Relaxed point defects in Cu2MoO4 (Fddd)

Each is one defect in a periodic cell, named by the atoms that it adds and removes. Nearby atoms may have rearranged, and its site needn't be the most stable one. Unless it was free, the lattice is the bulk crystal's, which may come from another functional.

One interstitial He atom (Cu16HeMo8O32), relaxed in r2SCAN with the lattice free:
57
Lattice="-0.0142 -7.8697 -0.9816 -0.0767 -1.1481 -10.2706 9.8598 11.2261 -3.5889" pbc="T T T"
O 6.156 0.712 -12.751
Cu 7.653 1.712 -12.425
O 9.333 2.396 -12.351
Cu 6.42 4.023 -11.902
O 4.867 3.041 -11.828
O 7.822 5.199 -11.723
Mo 4.153 1.572 -11.131
Cu 1.471 -4.574 -10.827
O -0.082 -6.555 -10.589
Mo 9.114 5.715 -10.622
O 4.443 -3.018 -10.382
Cu 2.777 -2.305 -10.385
O 1.334 -1.223 -10.106
Cu 6.945 0.013 -10.078
O 5.274 0.712 -10.064
O 2.877 2.109 -10.015
O 9.786 4.246 -9.882
Mo 0.617 -8.001 -9.834
Cu 8.254 2.285 -9.625
O 6.867 3.478 -9.407
O 8.407 6.806 -9.369
Mo 5.581 4.024 -8.311
O 0.396 -4.688 -8.113
Cu 2.073 -3.991 -8.022
O 1.916 0.401 -7.751
O 3.559 -2.974 -7.688
O 4.889 2.564 -7.571
Cu 3.323 1.575 -7.535
O 4.843 -0.322 -7.36
Cu 6.419 0.646 -7.367
O 7.831 1.793 -7.093
O 6.305 5.13 -7.078
Cu 7.746 6.21 -6.768
O 9.4 6.951 -6.686
Mo 4.23 -1.766 -6.522
O 1.327 -4.637 -5.44
O 2.914 -1.266 -5.446
Cu 1.465 -0.149 -5.251
O -0.019 -2.048 -4.992
Mo 9.135 10.205 -5.019
O 4.425 1.39 -4.817
Cu 2.714 2.048 -4.835
O 8.431 3.446 -4.761
O 6.922 0.168 -4.737
Cu 7.057 4.614 -4.476
O 5.457 5.463 -4.421
Mo 0.672 -3.493 -4.212
O 9.847 8.774 -4.243
Cu 8.328 6.851 -3.964
Mo 5.588 0.679 -3.689
He 3.832 3.812 -3.725
O 1.984 -2.947 -3.148
Cu 3.355 -1.748 -2.854
O 4.911 -0.752 -2.878
O 0.414 -0.208 -2.517
Cu 2.059 0.558 -2.436
O 3.479 1.662 -2.113

W in place of one Mo atom (Cu20Mo9O40W, charge -2), loosely relaxed in r2SCAN:
70
Lattice="0 0 9.9495 -8.9169 -4.63 4.9747 4.4584 -9.26 4.9747" pbc="T T T"
O -2.626 -2.426 2.447
Cu -1.475 -1.011 2.535
Cu 1.173 -3.568 2.586
O -0.041 -6.944 4.725
O -2.182 -5.048 4.782
Cu -3.583 -3.855 4.754
O 1.969 -4.473 4.852
Cu -1.071 -0.923 5.131
O 0.084 -2.337 5.19
O -6.877 -4.436 5.624
Mo 1.135 -3.464 6.087
Mo -3.449 -7.926 6.258
O 0.218 -4.472 7.241
O -4.333 -9.066 7.309
O -2.403 -6.961 7.323
Cu -1.187 -5.617 7.371
O -1.932 -2.208 7.43
O 4.314 -9.017 7.526
Cu -3.135 -3.596 7.45
Cu 1.159 -8.2 7.602
O -6.582 -6.792 7.607
O -0.211 -9.374 7.777
O 2.323 -6.813 7.771
O -4.488 -4.779 7.763
O -0.113 -0.093 7.763
Mo -5.541 -5.86 8.697
Mo -1.04 -1.284 8.681
Mo -1.124 -10.527 8.793
O 0.229 -2.099 9.621
O -4.596 -7.003 9.661
O -0.072 -11.547 9.802
O -6.566 -4.936 9.816
O -1.954 -3.75 9.824
Cu -3.524 -8.439 9.912
Cu -0.85 -5.239 9.945
Cu 1.281 -3.521 9.92
Cu -5.639 -10.364 9.96
O -2.209 -9.693 9.965
O 2.092 -8.884 10.114
O -4.48 -11.734 10.238
O 0.05 -6.838 10.166
Mo -3.29 -3.223 10.927
Mo 1.024 -7.934 11.176
W -3.534 -12.645 11.458
O -4.067 -4.692 11.462
O -6.585 -7.217 11.986
O 0.026 -9.04 12.134
Cu -5.503 -5.634 12.232
O 1.999 -7.003 12.328
Cu -1.35 -10.211 12.353
O -2.563 -11.576 12.53
O -2.032 -6.921 12.521
Cu -3.264 -8.256 12.552
O -0.17 -4.797 12.626
O -4.597 -9.471 12.741
Cu -7.242 -4.071 12.836
Mo -1.087 -5.933 13.647
Mo -5.529 -10.515 13.819
Cu -5.621 -5.465 14.553
O 2.303 -9.741 14.83
O -4.521 -11.527 14.871
Cu -1.174 -10.112 14.949
Cu 1.069 -8.382 14.892
O -0.04 -11.529 14.996
O -6.469 -9.536 14.983
O -2.472 -8.824 14.99
Cu -3.382 -12.934 15.078
O -4.57 -6.9 15.335
Cu -5.718 -10.254 17.324
O -2.029 -11.594 17.671

C in place of one O atom (CCu20Mo10O39, charge -2), loosely relaxed in r2SCAN:
70
Lattice="0 0 9.9495 -8.9169 -4.63 4.9747 4.4584 -9.26 4.9747" pbc="T T T"
O -2.503 -2.217 2.135
Cu 1.205 -3.559 2.44
Cu -1.247 -0.915 2.393
O 0.068 -6.718 4.828
Cu 1.356 -7.986 5.035
O -2.024 -4.853 4.961
Cu -3.37 -3.643 4.997
Cu -5.509 -5.773 5.053
O -6.817 -4.507 5.134
O 2.089 -4.376 5.097
Cu -1.134 -0.926 5.118
O 0.035 -2.345 5.238
Mo 1.116 -3.374 6.204
Mo -3.262 -8.059 6.267
O -4.302 -9.071 7.276
O 0.157 -4.396 7.294
O -6.361 -6.969 7.414
O -2.323 -7.028 7.392
Cu -1.155 -5.643 7.424
Cu -3.188 -3.522 7.624
O -2.066 -2.067 7.641
O -0.161 -9.481 7.721
Cu 1.266 -8.344 7.691
O -4.505 -4.798 7.663
O 2.522 -7.044 7.791
Mo -5.472 -5.971 8.598
Mo -1.007 -1.094 8.702
Mo -1.136 -10.532 8.77
O -6.656 -5.151 9.59
O 0.032 -2.174 9.653
O -0.089 -11.552 9.781
O -4.491 -6.889 9.761
Cu 1.212 -3.543 9.807
O -2.065 -9.548 9.94
Cu -3.326 -8.251 9.965
Cu -1.255 -5.525 10.017
O -2.535 -4.206 9.958
Cu -5.607 -10.367 10.142
O -4.414 -11.741 10.176
O 1.926 -8.99 10.176
O -0.1 -6.921 10.253
Mo -3.545 -3.299 11.139
Mo -3.319 -12.72 11.162
Mo 0.97 -7.932 11.26
O -2.243 -11.701 12.116
O -6.755 -7.05 12.246
O 2.038 -6.911 12.218
O -4.256 -4.443 12.306
O -4.198 -13.739 12.374
Cu -1.234 -10.215 12.375
O 0.053 -8.929 12.418
Cu -5.478 -5.779 12.396
O -4.44 -9.552 12.58
Cu -3.182 -8.254 12.608
O -0.185 -4.7 12.639
O 4.408 -9.281 12.666
O -2.066 -6.826 12.76
Mo -5.385 -10.553 13.778
Mo -1.04 -5.788 13.757
Cu -3.624 -13.157 14.397
O -6.481 -9.508 14.844
O 2.493 -9.408 14.854
C -4.22 -11.451 14.992
Cu -2.248 -11.115 15.032
O -4.231 -7.066 15.077
O -0.354 -11.711 15.23
O -2.211 -9.08 15.246
Cu -5.363 -10.539 16.384
Cu -3.737 -12.377 16.7
O -2.202 -11.528 17.746

C in place of one O atom (CCu20Mo10O39, atomic moments summing to 1.7 μB), loosely relaxed in r2SCAN:
70
Lattice="0 0 9.9495 -8.9169 -4.63 4.9747 4.4584 -9.26 4.9747" pbc="T T T"
O -2.403 -2.577 2.412
Cu -1.161 -1.269 2.463
Cu 1.126 -3.334 2.561
O -0.078 -6.709 4.826
O -2.106 -4.777 4.806
Cu 1.246 -7.941 4.926
Cu -3.313 -3.424 4.908
Cu -5.628 -5.844 5.038
O 2.083 -4.529 5.122
Cu -1.276 -1.33 5.117
O -6.744 -4.433 5.235
O 0.121 -2.498 5.153
Mo -3.405 -8.083 6.239
Mo 1.098 -3.536 6.214
O -4.459 -9.106 7.235
O -8.843 -4.614 7.211
O 0.088 -4.533 7.271
O -2.496 -7.058 7.366
Cu -1.253 -5.737 7.399
Cu -3.093 -3.446 7.519
O -0.175 -9.507 7.613
Cu 1.189 -8.282 7.615
O -6.469 -6.706 7.558
O -4.363 -4.755 7.621
O -1.926 -2.039 7.564
O 2.481 -7.023 7.834
Mo -5.444 -5.726 8.643
Mo -1.192 -10.48 8.72
Mo -0.978 -0.984 8.658
O -6.452 -4.646 9.587
O 0.023 -1.974 9.737
O -0.175 -11.443 9.813
O -2.175 -9.45 9.783
O -4.574 -6.74 9.822
O 2.276 -4.785 9.817
Cu -3.333 -8.061 9.916
Cu 1.24 -3.303 9.888
O -0.031 -7.251 10.048
Cu -1.254 -5.913 9.998
Cu -5.649 -10.514 10.117
O -2.34 -4.466 10.11
O -4.344 -11.748 10.195
O 1.975 -9.234 10.18
O -4.343 -2.473 10.163
Mo -3.379 -12.785 11.241
Mo 0.957 -8.188 11.187
Mo -3.368 -3.525 11.208
O 1.96 -7.096 12.169
O -4.362 -4.575 12.222
O -0.03 -9.134 12.314
O -6.797 -7.224 12.294
Cu -5.498 -5.97 12.363
O -2.453 -11.835 12.502
Cu -1.279 -10.434 12.474
Cu -3.263 -8.149 12.566
O -2.057 -6.771 12.61
O -0.092 -4.685 12.64
O -4.461 -9.508 12.734
Mo -1.074 -5.737 13.678
Mo -5.548 -10.455 13.795
Cu -2.979 -12.26 14.416
O 2.414 -9.312 14.704
O -4.352 -7.132 15.025
C -4.485 -11.414 15.14
Cu -1.147 -10.431 15.121
O -2.302 -9.039 15.184
Cu -5.576 -10.533 16.547
Cu -3.74 -12.262 16.68
O -4.444 -13.822 17.608
O -2.207 -11.511 17.676

C in place of one O atom (CCu20Mo10O39, charge +2), loosely relaxed in r2SCAN:
70
Lattice="0 0 9.9495 -8.9169 -4.63 4.9747 4.4584 -9.26 4.9747" pbc="T T T"
O -2.252 -2.515 2.325
Cu -0.986 -1.223 2.379
Cu 1.013 -3.375 2.723
O -2.311 -4.704 4.714
Cu -3.559 -3.409 4.912
Cu 0.997 -7.942 5.028
Cu -5.429 -5.745 5.04
O -0.156 -6.523 5.077
O -6.708 -4.465 5.117
Cu -1.37 -1.651 5.293
O -0.15 -3.01 5.564
Mo -3.161 -8.077 6.193
Mo 1.297 -3.75 6.221
O -4.206 -9.078 7.23
O -2.092 -7.133 7.248
Cu -0.387 -6.362 7.354
O -0.117 -9.546 7.536
O 1.152 -5.199 7.494
Cu -3.637 -3.201 7.613
Cu 1.399 -8.541 7.705
O -6.641 -6.713 7.67
O -4.818 -4.581 7.698
O -2.214 -2.07 7.694
O 2.688 -7.293 8.284
Mo -1.245 -10.364 8.656
Mo -1.227 -0.995 8.706
Mo -5.75 -5.632 8.761
O -2.206 -9.232 9.629
O -0.353 -11.351 9.832
Cu -5.363 -10.276 9.769
O -6.648 -8.972 9.849
Cu -3.4 -7.873 9.817
O -4.671 -6.561 9.837
O -6.882 -4.716 9.792
O -0.145 -1.908 9.78
O -4.274 -11.714 10.026
O 0.184 -7.235 9.964
Cu -1.128 -5.969 9.976
O 2.036 -9.396 10.14
O -4.201 -2.509 10.087
O -2.249 -4.56 10.169
Cu 1.293 -2.943 10.204
Mo -3.274 -12.707 11.118
Mo 1.142 -8.201 11.127
Mo -3.244 -3.52 11.196
O 2.244 -7.111 11.985
O -6.746 -7.153 12.094
O -4.272 -13.733 12.184
O -2.36 -11.653 12.198
O 0.137 -9.017 12.33
Cu -5.463 -5.877 12.282
O -4.301 -4.477 12.26
Cu -1.031 -10.42 12.376
O 4.168 -9.311 12.509
Cu -3.497 -7.918 12.519
O -4.772 -9.199 12.648
O -2.053 -6.826 12.698
O -0.158 -4.743 12.71
Mo -6.075 -9.895 13.585
Mo -1.187 -5.711 13.768
C -5.227 -11.748 14.059
Cu -3.9 -12.85 14.646
O 2.241 -9.232 14.739
Cu -0.914 -10.373 14.992
O -6.554 -9.058 15.04
O -2.212 -9.094 15.045
O -4.157 -7.035 15.093
Cu -5.371 -10.482 17.119
Cu -3.601 -12.546 17.391
O -2.25 -11.359 17.548

C in place of one O atom (CCu20Mo10O39, charge -1, atomic moments summing to 0.9 μB), loosely relaxed in r2SCAN:
70
Lattice="0 0 9.9495 -8.9169 -4.63 4.9747 4.4584 -9.26 4.9747" pbc="T T T"
O -2.519 -2.212 2.126
Cu -1.249 -0.928 2.391
Cu 1.209 -3.53 2.457
O 0.053 -6.719 4.817
O -2.028 -4.85 4.95
Cu 1.343 -7.982 5.01
Cu -3.376 -3.644 4.985
Cu -5.518 -5.787 5.061
O 2.093 -4.389 5.101
Cu -1.167 -0.98 5.123
O -6.818 -4.512 5.193
O 0.055 -2.344 5.225
Mo 1.119 -3.382 6.203
Mo -3.282 -8.093 6.25
O -4.32 -9.075 7.288
O -2.315 -7.058 7.333
O 0.153 -4.403 7.284
O -6.356 -6.942 7.421
Cu -1.159 -5.658 7.392
Cu -3.157 -3.516 7.614
O -2.05 -2.05 7.646
O -0.182 -9.483 7.725
Cu 1.243 -8.341 7.689
O -4.466 -4.802 7.651
O 2.522 -7.057 7.845
Mo -5.446 -5.953 8.593
Mo -0.999 -1.073 8.706
Mo -1.151 -10.536 8.775
O -6.614 -5.108 9.591
O -4.48 -6.893 9.747
O 0.031 -2.146 9.669
O -0.104 -11.56 9.776
Cu 1.21 -3.514 9.814
O -2.063 -9.554 9.958
Cu -3.316 -8.251 9.958
Cu -1.242 -5.526 10.002
O -2.53 -4.212 9.966
Cu -5.611 -10.383 10.121
O -4.407 -11.744 10.217
O 1.956 -8.986 10.169
O -0.072 -6.915 10.225
Mo -3.548 -3.306 11.134
Mo -3.322 -12.722 11.209
Mo 0.985 -7.926 11.241
O -2.253 -11.692 12.166
O -6.748 -7.065 12.247
O 2.044 -6.905 12.21
Cu -1.214 -10.216 12.341
O -4.261 -4.441 12.305
O -4.223 -13.721 12.438
O 0.059 -8.919 12.388
Cu -5.476 -5.785 12.396
O -4.436 -9.544 12.634
Cu -3.194 -8.225 12.603
O -0.171 -4.686 12.638
O 4.42 -9.271 12.658
O -2.062 -6.81 12.733
Mo -1.04 -5.775 13.742
Mo -5.402 -10.543 13.772
Cu -3.619 -13.157 14.403
O -6.484 -9.486 14.815
O 2.499 -9.386 14.852
C -4.215 -11.466 15.035
Cu -2.267 -11.129 15.048
O -4.25 -7.1 15.069
O -0.363 -11.724 15.223
O -2.257 -9.154 15.224
Cu -5.368 -10.533 16.362
Cu -3.722 -12.377 16.719
O -2.229 -11.525 17.752

C in place of one O atom (CCu20Mo10O39, charge +1, atomic moments summing to 0.9 μB), loosely relaxed in r2SCAN:
70
Lattice="0 0 9.9495 -8.9169 -4.63 4.9747 4.4584 -9.26 4.9747" pbc="T T T"
O -2.209 -2.461 2.39
Cu -0.923 -1.171 2.389
Cu 0.928 -3.411 2.521
O -2.219 -4.764 4.647
O -0.148 -6.646 4.842
Cu -3.561 -3.554 4.837
Cu -1.211 -1.273 4.937
Cu -5.461 -5.618 5.085
O -6.8 -4.38 5.12
O 0.207 -2.385 5.179
O 2.108 -4.464 5.304
Mo -3.192 -7.958 6.204
Mo 1.175 -3.352 6.31
O -4.047 -9.175 7.172
O -2.305 -6.916 7.324
Cu -1.122 -5.556 7.444
O 0.107 -4.224 7.445
Cu 0.976 -8.124 7.466
Cu -3.516 -3.421 7.478
O -2.303 -2.064 7.509
O -0.268 -9.464 7.563
O -6.71 -6.762 7.624
O 2.26 -6.861 7.712
O -4.684 -4.797 7.657
O 0.059 -0.541 7.742
Mo -1.244 -10.395 8.728
Mo -5.726 -5.772 8.714
Mo -1.267 -1.223 8.69
O -6.754 -4.738 9.722
O 2.083 -4.732 9.678
O -0.29 -11.43 9.788
O 1.757 -9.476 9.799
O -2.158 -9.321 9.795
O -4.765 -6.798 9.803
Cu 0.664 -3.631 9.879
O -0.607 -2.317 9.934
Cu -3.533 -8.133 9.961
O 0.09 -7.166 9.953
Cu -1.148 -5.831 10.029
O -4.069 -2.236 10.081
O -4.201 -11.554 10.228
Cu -5.431 -10.245 10.234
O -2.436 -4.574 10.263
Mo 1.1 -8.263 10.898
Mo -3.266 -3.347 11.224
Mo -3.237 -12.62 11.259
O 2.717 -7.431 11.351
O -4.262 -13.623 12.312
O -2.149 -11.68 12.286
O 0.245 -8.935 12.29
O -6.634 -7.037 12.289
O -4.449 -4.15 12.283
Cu -0.977 -10.295 12.439
Cu -5.573 -5.572 12.381
O -0.169 -4.864 12.489
O -2.134 -6.916 12.608
Cu -3.196 -8.409 12.708
O -4.317 -9.793 13.1
Mo -1.177 -5.804 13.615
Mo -5.761 -10.502 13.863
O 2.368 -9.205 14.569
Cu 1.063 -7.988 14.816
Cu -0.76 -10.074 15.031
O -2.097 -8.826 15.036
Cu -3.81 -12.969 15.066
O -4.303 -7.014 15.149
C -5.217 -11.715 15.42
Cu -3.795 -10.988 16.447
Cu -3.115 -13.126 17.717
O -2.298 -11.447 17.658

As in place of one Mo atom (AsCu20Mo9O40, charge -1), loosely relaxed in r2SCAN:
70
Lattice="0 0 9.9495 -8.9169 -4.63 4.9747 4.4584 -9.26 4.9747" pbc="T T T"
O -2.309 -2.378 2.177
Cu -1.068 -1.05 2.259
Cu 1.029 -3.393 2.551
O -0.068 -6.735 4.817
O -2.173 -4.865 4.816
Cu 1.205 -8.019 4.907
Cu -3.467 -3.597 4.912
Cu -0.983 -1.082 4.95
O -6.918 -4.4 5.104
O 0.201 -2.469 5.081
Cu -5.669 -5.733 5.208
Mo -3.375 -8.116 6.237
Mo 1.151 -3.437 6.236
O -4.319 -9.157 7.324
O -2.311 -7.137 7.273
O 0.084 -4.403 7.283
Cu -1.131 -5.755 7.382
Cu 1.15 -8.152 7.521
Cu -3.358 -3.453 7.522
O -0.084 -9.471 7.617
O -6.572 -6.784 7.625
O 2.303 -6.764 7.645
O -4.53 -4.826 7.645
O -2.133 -2.126 7.615
O -0.109 -0.193 7.607
Mo -1.115 -10.438 8.691
Mo -5.569 -5.796 8.709
Mo -1.112 -1.159 8.695
O -0.135 -11.442 9.779
O -2.075 -9.394 9.759
O -4.602 -6.817 9.793
O -6.545 -4.796 9.79
O -0.151 -2.201 9.765
Cu -3.366 -8.135 9.884
Cu 1.118 -3.485 9.887
Cu -1.101 -5.764 10.017
O -4.235 -11.789 10.083
O 2.179 -9.069 10.094
O 0.17 -7.06 10.131
O -2.399 -4.495 10.125
O -4.404 -2.482 10.099
Cu -5.474 -10.446 10.182
O -6.722 -9.123 10.248
As -3.345 -12.723 11.201
Mo 1.138 -8.122 11.178
Mo -3.363 -3.433 11.177
O 0.091 -9.186 12.13
Cu -1.166 -10.502 12.2
O -4.269 -13.616 12.336
O -2.416 -11.832 12.33
O 2.095 -7.166 12.34
O -6.81 -7.031 12.292
O -4.31 -4.388 12.351
Cu -3.249 -8.203 12.493
Cu -5.613 -5.665 12.463
O -4.575 -9.432 12.606
O -2.05 -6.851 12.607
O -0.178 -4.737 12.616
Mo -5.574 -10.43 13.686
Mo -1.117 -5.797 13.687
Cu -3.363 -12.764 14.639
O 2.356 -9.413 14.747
O -4.601 -11.434 14.766
O -6.545 -9.416 14.775
Cu -1.221 -10.451 14.891
O -2.425 -9.083 15.03
O -4.431 -7.066 15.229
Cu -5.528 -10.513 17.443
Cu -3.329 -12.758 17.628
O -2.117 -11.407 17.555

As in place of one Mo atom (AsCu20Mo9O40, charge +1), loosely relaxed in r2SCAN:
70
Lattice="0 0 9.9495 -8.9169 -4.63 4.9747 4.4584 -9.26 4.9747" pbc="T T T"
O -2.277 -2.266 2.193
Cu -1.14 -0.838 2.232
Cu 1.183 -3.675 2.562
O -0.108 -6.887 4.781
O -2.119 -4.908 4.81
Cu -3.471 -3.69 4.862
Cu -0.993 -0.967 5.034
O -6.998 -4.346 5.058
O 0.181 -2.356 5.124
Cu -5.617 -5.559 5.233
Mo -3.369 -7.98 6.204
Mo 1.164 -3.327 6.239
O -2.277 -7.018 7.214
O -4.316 -8.985 7.329
O 0.135 -4.29 7.334
Cu -1.164 -5.578 7.35
Cu 1.173 -8.299 7.54
O -4.565 -4.948 7.516
Cu -3.272 -3.671 7.527
O -0.118 -9.57 7.623
O -6.582 -6.913 7.634
O 2.242 -6.842 7.631
O -0.107 -0.309 7.648
O -2.168 -2.246 7.695
Mo -5.557 -5.897 8.663
Mo -1.121 -1.276 8.738
Mo -1.115 -10.512 8.754
O -6.546 -4.856 9.7
O -0.118 -11.508 9.834
O -4.565 -6.866 9.762
Cu 1.072 -3.633 9.848
O -0.138 -2.29 9.808
O -2.039 -9.454 9.856
Cu -3.394 -8.244 9.881
O -4.248 -11.69 10.068
O 2.118 -9.004 10.103
O 0.131 -6.972 10.131
Cu -1.065 -5.595 10.053
O -2.419 -4.369 10.132
O -4.399 -2.348 10.137
Cu -5.408 -10.266 10.214
O -6.749 -9.02 10.208
As -3.336 -12.589 11.191
Mo 1.12 -8 11.185
Mo -3.357 -3.302 11.204
Cu -1.206 -10.303 12.183
O 0.101 -9.019 12.232
O -2.319 -11.767 12.286
O 2.127 -7.017 12.265
O -6.732 -6.949 12.258
O -4.245 -13.481 12.365
Cu -5.605 -5.53 12.406
O -4.298 -4.251 12.402
O -4.585 -9.58 12.472
Cu -3.217 -8.374 12.522
O -2.141 -6.91 12.625
O -0.158 -4.898 12.563
Mo -5.585 -10.518 13.625
Mo -1.127 -5.904 13.669
Cu -3.475 -12.958 14.331
O -4.597 -11.536 14.668
O -6.492 -9.465 14.737
O 2.382 -9.511 14.821
Cu 1.057 -8.27 14.834
Cu -1.111 -10.223 14.938
O -2.451 -8.978 14.984
O -4.417 -6.936 15.184
Cu -5.649 -10.231 17.379
O -2.173 -11.506 17.707
Cu -3.224 -12.993 18.003

As in place of one Mo atom (AsCu20Mo9O40, atomic moments summing to 1 μB), loosely relaxed in r2SCAN:
70
Lattice="0 0 9.9495 -8.9169 -4.63 4.9747 4.4584 -9.26 4.9747" pbc="T T T"
O -2.277 -2.272 2.205
Cu -1.11 -0.868 2.261
Cu 1.185 -3.662 2.548
O -0.11 -6.873 4.792
O -2.126 -4.897 4.802
Cu -3.478 -3.681 4.876
Cu -0.993 -0.976 5.007
O -6.976 -4.327 5.05
O 0.177 -2.369 5.117
Cu -5.604 -5.554 5.196
Mo -3.372 -7.986 6.218
Mo 1.163 -3.334 6.235
O -2.296 -7.016 7.24
O -4.327 -9.001 7.323
O 0.129 -4.306 7.312
Cu -1.172 -5.586 7.375
Cu 1.188 -8.289 7.522
Cu -3.282 -3.646 7.501
O -0.106 -9.554 7.617
O -6.576 -6.905 7.644
O 2.261 -6.837 7.633
O -4.572 -4.921 7.551
O -2.154 -2.24 7.653
O -0.104 -0.294 7.651
Mo -1.11 -10.503 8.732
Mo -5.563 -5.885 8.678
Mo -1.13 -1.271 8.721
O -6.555 -4.858 9.73
O -0.116 -11.494 9.819
O -2.055 -9.454 9.814
O -4.564 -6.854 9.769
O -0.154 -2.285 9.796
Cu -3.408 -8.246 9.883
Cu 1.05 -3.634 9.872
Cu -1.057 -5.6 10.034
O -4.272 -11.714 10.073
O 2.125 -9.008 10.099
O 0.14 -6.971 10.13
O -2.405 -4.375 10.14
O -4.394 -2.361 10.139
Cu -5.416 -10.274 10.173
O -6.74 -9.017 10.207
As -3.336 -12.597 11.188
Mo 1.123 -8.008 11.181
Mo -3.348 -3.31 11.206
Cu -1.208 -10.313 12.2
O 0.094 -9.031 12.207
O -2.342 -11.756 12.286
O 2.122 -7.037 12.279
O -6.747 -6.947 12.26
O -4.215 -13.512 12.364
Cu -5.598 -5.545 12.425
O -4.29 -4.27 12.39
O -4.59 -9.554 12.52
Cu -3.222 -8.354 12.499
O -2.13 -6.906 12.621
O -0.148 -4.889 12.577
Mo -5.589 -10.509 13.646
Mo -1.127 -5.895 13.671
Cu -3.483 -12.956 14.379
O -4.601 -11.528 14.695
O -6.516 -9.465 14.745
O 2.353 -9.517 14.786
Cu 1.05 -8.258 14.849
Cu -1.109 -10.24 14.922
O -2.435 -8.984 15.021
O -4.414 -6.94 15.189
Cu -5.641 -10.262 17.412
O -2.15 -11.507 17.669
Cu -3.21 -12.986 17.973

Sb in place of one Mo atom (Cu20Mo9O40Sb, charge -1), loosely relaxed in r2SCAN:
70
Lattice="0 0 9.9495 -8.9169 -4.63 4.9747 4.4584 -9.26 4.9747" pbc="T T T"
O -2.32 -2.428 2.214
Cu -1.092 -1.105 2.361
Cu 1.038 -3.412 2.54
O -0.077 -6.744 4.818
O -2.164 -4.858 4.817
Cu 1.204 -8.018 4.918
O -6.864 -4.457 4.894
Cu -3.463 -3.6 4.927
Cu -1.001 -1.058 4.985
Cu -5.617 -5.767 5.085
O 0.158 -2.457 5.113
O 2.136 -4.484 5.241
Mo -3.348 -8.112 6.247
Mo 1.12 -3.437 6.241
O -4.314 -9.132 7.333
O -2.306 -7.131 7.302
O 0.074 -4.402 7.309
Cu -1.132 -5.752 7.398
Cu 1.189 -8.166 7.531
Cu -3.385 -3.45 7.539
O -0.055 -9.476 7.633
O -6.582 -6.786 7.619
O 2.339 -6.773 7.639
O -4.565 -4.819 7.638
O -2.161 -2.123 7.622
O -0.131 -0.188 7.596
Mo -1.099 -10.442 8.693
Mo -5.579 -5.807 8.711
Mo -1.127 -1.155 8.69
O -0.146 -11.457 9.8
O -2.074 -9.408 9.758
O -4.597 -6.826 9.783
O -6.555 -4.814 9.8
O -0.156 -2.192 9.757
O -4.294 -11.737 9.876
Cu -3.361 -8.143 9.876
Cu 1.105 -3.482 9.872
Cu -1.102 -5.763 10.009
Cu -5.539 -10.426 10.07
O 2.161 -9.049 10.084
O 0.16 -7.057 10.106
O -2.392 -4.496 10.101
O -4.383 -2.495 10.093
Sb -3.341 -12.721 11.189
Mo 1.136 -8.092 11.171
Mo -3.358 -3.459 11.172
O 0.112 -9.135 12.166
Cu -1.124 -10.449 12.311
O -6.818 -7.052 12.291
O 2.094 -7.122 12.312
O -4.315 -4.425 12.32
Cu -5.624 -5.686 12.416
O -4.308 -13.683 12.515
O -2.371 -11.759 12.511
Cu -3.248 -8.197 12.486
O -4.566 -9.428 12.606
O -2.054 -6.844 12.604
O -0.171 -4.751 12.613
Mo -5.566 -10.418 13.691
Mo -1.117 -5.798 13.687
Cu -3.361 -12.757 14.573
O -4.59 -11.408 14.781
O -6.556 -9.41 14.769
O 2.366 -9.4 14.759
Cu -1.202 -10.469 14.931
O -2.384 -9.094 15.073
O -4.381 -7.082 15.195
Cu -5.533 -10.476 17.405
O -2.093 -11.414 17.552
Cu -3.325 -12.763 17.725

Sb in place of one Mo atom (Cu20Mo9O40Sb, charge +1), loosely relaxed in r2SCAN:
70
Lattice="0 0 9.9495 -8.9169 -4.63 4.9747 4.4584 -9.26 4.9747" pbc="T T T"
O -2.346 -2.334 2.202
Cu -1.162 -0.966 2.368
Cu 1.154 -3.593 2.563
O 0.011 -6.771 4.824
Cu 1.29 -8.048 4.924
O -2.118 -4.93 4.854
O -6.907 -4.363 4.865
Cu -3.458 -3.703 4.899
Cu -5.605 -5.629 5.088
O 0.128 -2.377 5.142
Cu -1.003 -0.958 5.056
O 2.076 -4.427 5.207
Mo -3.392 -8.029 6.222
Mo 1.099 -3.371 6.242
O -2.302 -7.066 7.233
O 0.077 -4.324 7.345
O -4.361 -9.004 7.351
Cu -1.204 -5.619 7.361
Cu 1.235 -8.265 7.585
O 2.352 -6.835 7.612
O -4.558 -4.916 7.561
Cu -3.278 -3.628 7.57
O -0.098 -0.277 7.605
O -0.091 -9.492 7.728
O -6.589 -6.853 7.653
O -2.168 -2.206 7.74
Mo -5.543 -5.877 8.696
Mo -1.089 -1.226 8.739
Mo -1.103 -10.522 8.75
O -0.12 -11.537 9.825
O -4.551 -6.888 9.754
O -6.493 -4.844 9.791
O -0.098 -2.235 9.806
O -4.391 -11.721 9.867
O -2.119 -9.569 9.867
Cu -3.411 -8.29 9.881
Cu 1.111 -3.581 9.856
Cu -1.093 -5.639 10.02
Cu -5.609 -10.386 10.059
O 2.149 -8.952 10.08
O 0.105 -7 10.109
O -2.418 -4.397 10.085
O -4.452 -2.444 10.138
Sb -3.382 -12.629 11.193
Mo 1.103 -8.009 11.171
Mo -3.384 -3.387 11.189
O 0.111 -9.07 12.184
Cu -1.195 -10.33 12.293
O -6.782 -7.013 12.262
O 2.059 -7.016 12.291
Cu -5.642 -5.604 12.351
O -4.293 -4.379 12.366
O -2.353 -11.722 12.518
O -4.55 -9.513 12.526
Cu -3.155 -8.346 12.539
O -4.27 -13.645 12.553
O -0.181 -4.816 12.577
O -2.026 -6.935 12.675
Mo -5.537 -10.48 13.649
Mo -1.072 -5.863 13.706
Cu -3.326 -12.831 14.425
O -4.538 -11.473 14.712
O -6.502 -9.467 14.75
O 2.457 -9.435 14.826
Cu -1.272 -10.426 14.979
O -2.479 -9.063 15.038
O -4.415 -6.997 15.164
Cu -5.691 -10.251 17.355
O -2.088 -11.497 17.593
Cu -3.215 -12.936 17.894
